Orthorhombic Ga5Sb2AsTe3 from first principles

Ga5Sb2AsTe3 was built from Ga5As3Se3 (Pmm2; itself a constructed crystal) by replacing 66.7% of the As by Sb in an ordered pattern, then replacing Se by Te.

We optimised the atoms and lattice with plane-wave r2SCAN in our DFT code, keeping the symmetry. We then ran the hybrid HSE06 (VASP) on the result. For comparison we relaxed it with PBEsol (our DFT code) and the machine-learned potential PET-OMAD-S.

Computing times, on virtual CPUs of a shared AMD EPYC server
Method | k-points | One run
r2SCAN (our DFT code) | 7×3×5 | 1.8 min on 1 CPU
r2SCAN (VASP) | 7×3×5 | not given
PBEsol (our DFT code) | 7×3×5 | 63 s on 1 CPU
r2SCAN+SOC (our DFT code) | 7×3×5 | 80 s on 4 CPUs
HISS (our DFT code) | 4×2×3 | 84 s on 2 CPUs
HSE06 (VASP) | 4×2×3 | not given
PET-OMAD-S | n/a | under 1 s on 1 CPU
One run is the wall time to compute the 11-atom cell from scratch, at fixed geometry with those k-points, plus any analysis of its bands, orbitals and charges, which differs between methods.

Spin-orbit coupling is left out of the properties listed below, though the crystal holds Sb and Te. The density of states is a broadened average over interpolated bands, and can be 20% or more from the value at the Fermi level itself.

data_Ga5Sb2AsTe3
_symmetry_space_group_name_H-M 'Pmm2'
_symmetry_Int_Tables_number 25
_cell_length_a 4.215
_cell_length_b 12.727
_cell_length_c 6.004
_cell_angle_alpha 90
_cell_angle_beta 90
_cell_angle_gamma 90
loop_
_atom_site_label
_atom_site_fract_x
_atom_site_fract_y
_atom_site_fract_z
Ga1 0 0 0.0262
Ga2 0 0.3383 0.0039
Ga3 0.5 0.1565 0.4964
As1 0.5 0 0.2548
Sb1 0 0.1651 0.7587
Te1 0 0.5 0.7506
Te2 0.5 0.339 0.281

Band gap (eV): r2SCAN gives 0.09, HSE06 gives 0.50, PBEsol gives 0.00
Formation energy (eV/atom): r2SCAN gives −0.336, PBEsol gives −0.209, PET-OMAD-S gives −0.217
Volume per atom (Å³): r2SCAN gives 29.28, PBEsol gives 28.59, PET-OMAD-S gives 28.50
Bulk modulus (GPa): PBEsol gives 38, PET-OMAD-S gives 36
Density of states within 0.4 eV of E_F (states/eV per atom): PBEsol gives 0.07
Shear modulus (GPa): PBEsol gives 23, PET-OMAD-S gives 22
Debye temperature from elasticity (K): PBEsol gives 222, PET-OMAD-S gives 217
Highest phonon at Γ (cm⁻¹): PBEsol gives 251, PET-OMAD-S gives 247

At 0 K, PBEsol finds no imaginary vibration at the zone centre.